Relaxed surfaces of Y7Ta3O18 (P-1)

Miller indices refer to the conventional cell with roughly a = 6.4 Å, b = 6.4 Å, c = 18.8 Å, alpha = 89.8°, beta = 89.9°, gamma = 70.3°. A slab's termination, or an adsorbate's site, needn't be the most stable one. Unless it was free, the lattice is the bulk crystal's, which may come from another functional.

A (012) slab (144 O, 24 Ta and 56 Y atoms), relaxed in r2SCAN with the first 91 atoms held:
224
Lattice="6.3879 0 0 -2.1267 22.1292 0 0 0 36.8096" pbc="T T F"
Y 0.851 16.119 14.496
Ta 2.128 4.972 14.553
O 0.797 20.349 14.564
O 1.159 11.82 14.71
O 2.003 0.638 14.829
O 0.205 5.432 14.806
O 4.745 16.407 14.776
Y -0.005 9.795 15.036
Ta -1.068 20.86 15.036
O 4.375 18.953 15.242
O 1.633 3.184 15.296
O -0.215 14.159 15.266
O 5.22 7.77 15.362
Ta 4.25 14.619 15.518
O 3.455 21.371 15.507
Y 5.527 3.472 15.575
O 2.36 15.009 15.755
Y 3.116 8.124 15.862
O 4.016 1.747 16.074
O 4.043 10.18 16.053
Y 2.137 19.182 16.053
O 3.703 12.802 16.22
O 2.296 5.916 16.297
O 0.938 17.32 16.34
Y 1.285 13.008 16.55
Ta 2.11 1.749 16.671
O 1.104 8.671 16.693
Y -1.159 17.633 16.901
O -0.897 22.087 16.89
Y 0.072 6.639 16.959
O -0.378 19.8 16.971
O -0.228 11.4 17.075
O 0.192 2.23 17.235
O 4.566 15.382 17.265
O 5.277 4.778 17.367
Y 5.316 0.363 17.563
Ta 4.253 11.428 17.563
O 3.228 18.078 17.758
O 3.94 7.474 17.861
O 1.926 20.625 17.891
O 2.346 11.456 18.051
O 3.015 0.769 18.235
O 2.496 3.056 18.154
Y 3.276 5.222 18.225
Y 2.046 16.216 18.166
O 1.014 14.185 18.432
Ta 0.008 21.107 18.454
Y 0.833 9.848 18.575
O 1.18 5.536 18.785
O -0.178 16.94 18.828
O 4.802 10.054 18.906
Y -0.019 3.674 19.073
O 4.462 12.676 19.073
O -1.898 21.109 19.052
Y -0.998 14.732 19.264
O -0.243 7.847 19.37
O 5.051 1.485 19.619
Ta 4.255 8.237 19.607
Y 2.978 19.384 19.55
O 3.286 15.086 19.764
O 0.485 19.672 19.83
O 4.131 3.903 19.883
O 2.333 8.697 19.86
Ta 3.186 1.996 20.09
Y 2.123 13.061 20.09
O 2.242 0.089 20.296
O 3.76 6.449 20.35
O 1.913 17.424 20.32
O 0.959 11.035 20.416
O 1.321 2.507 20.561
Y 1.267 6.737 20.629
Ta -0.01 17.884 20.572
O 4.488 18.274 20.809
Y 5.243 11.389 20.916
Y 0.004 0.318 21.107
O -0.244 5.012 21.128
O -0.217 13.445 21.107
O -0.557 16.068 21.274
O 4.423 9.181 21.351
O 3.065 20.585 21.394
Y 3.412 16.273 21.604
Ta 4.238 5.014 21.725
O 3.231 11.936 21.747
O 3.357 3.223 21.944
O 3.876 0.936 22.025
Y 2.2 9.905 22.013
Y 0.969 20.899 21.955
O 1.899 14.665 22.129
O 2.319 5.496 22.289
O 0.306 18.647 22.319
O 1.017 8.043 22.421
O 5.908 0.729 7.745
O 4.895 11.393 7.709
Y 3.227 20.792 8.241
Y 3.957 9.649 8.333
O 3.072 7.566 8.455
O 2.416 18.422 8.491
Y 2.806 2.98 8.576
O 0.649 3.36 8.578
O 1.246 20.953 8.746
O 1.84 10.286 8.752
O -0.1 6.124 9.209
Ta -0.044 1.738 9.297
Y 1.112 7.951 9.271
Y 0.149 19.135 9.304
Y 4.923 12.573 9.388
O 1.827 1.252 9.504
O 5.443 8.648 9.6
O -1.399 17.198 9.587
O 4.45 19.801 9.625
O 4.404 2.111 9.712
O 2.711 13.034 9.711
O 3.066 4.459 9.994
Y 4.31 6.613 9.998
O 2.323 15.879 10.043
Ta 3.126 17.546 10
Ta 2.01 11.385 10.315
O 3.654 22.073 10.291
O 3.919 10.783 10.38
Y 3.434 0.135 10.573
Y 0.875 4.825 10.653
O 0.115 11.701 10.729
O 1.175 18.047 10.784
O -1.145 14.127 11.028
O 1.825 6.827 11.112
O -0.125 20.592 11.145
O 0.07 2.687 11.163
O 1.532 9.496 11.213
Y -0.146 16.085 11.154
Y -0.836 9.699 11.534
Ta 4.288 20.663 11.555
O 5.283 5.318 11.722
Y 3.092 14.366 11.671
O 3.498 18.796 11.673
Y 4.335 3.338 11.835
O 4.019 8.076 11.987
O 3.981 16.419 12.122
O 2.232 12.194 12.205
O 3.17 1.473 12.322
O 2.395 21.04 12.27
Ta 2.099 8.175 12.509
Y 1.066 19.258 12.614
O 1.094 14.883 12.653
O 1.911 4.204 12.772
Y 0.058 12.89 12.945
O -0.199 17.435 12.991
Y 1.132 1.985 13.064
O 0.198 8.194 13.069
O -1.713 21.979 13.051
O -1.313 19.696 13.221
O 5.283 10.929 13.384
Ta 4.254 17.845 13.405
Y 5.07 6.559 13.521
O 5.439 2.301 13.724
O 4.048 13.73 13.738
O 2.684 6.79 13.893
Y 4.258 0.422 13.992
O 2.353 9.406 14.04
O 2.366 17.904 14.017
Y 3.242 11.522 14.092
O 4.011 4.606 14.481
Y 1.096 3.648 22.557
Ta 0.022 14.662 22.579
O 6.209 1.8 22.94
O -1.019 21.408 22.852
O -0.211 10.741 22.994
O 4.635 6.338 23.206
O 4.499 14.754 23.176
Y 4.137 19.54 23.215
Y 5.404 8.662 23.256
Ta 4.264 2.129 23.44
O 5.025 3.99 23.362
O 3.17 17.517 23.472
Y 2.979 13.073 23.637
O 3.335 8.848 23.886
O 0.582 13.344 23.962
O 1.973 20.213 23.99
Y 2.134 7.071 24.109
O 0.285 15.996 24.117
O 2.452 2.347 24.168
Y 1.151 18.058 24.287
O 1.978 11.151 24.513
Y 0.857 0.634 24.647
O 0.718 4.773 24.647
Ta 0.12 11.515 24.822
O 4.735 0.893 24.907
Ta 5.18 5.319 24.876
O -0.194 7.195 24.895
O 4.562 11.979 24.857
Y 4.358 16.201 25.027
O -0.955 18.402 25.029
O 4.064 20.799 25.358
O 3.05 14.279 25.514
O 3.383 5.892 25.587
O -0.373 9.747 25.611
O 4.494 3.592 25.773
Ta 2.135 21.278 25.784
O 0.267 21.645 25.778
Y 3.453 10.065 25.944
Y 0.954 14.751 25.9
Y 2.161 3.817 26.039
O 1.872 8.276 26.25
O 2.283 16.819 26.171
O 0.839 2.083 26.373
O 0.237 12.614 26.422
O -0.976 15.257 26.644
O 1.443 19.481 26.629
Y -0.881 19.783 26.621
Ta -0.057 8.011 26.657
O 5.713 5.871 26.771
Y 4.463 13.159 26.817
Y 5.345 2.097 27.19
O 4.555 8.361 27.206
O 3.458 11.475 27.441
O 2.661 22.084 27.383
Ta 2.417 18.098 27.582
Y 2.979 6.844 27.784
O 1.754 4.97 27.896
O 4.131 18.73 27.899
O 0.708 7.349 28.355
Ta -0.198 5.423 28.524
O 5.769 3.627 28.656
O 1.526 17.582 28.991
O 4.634 6.155 29.195
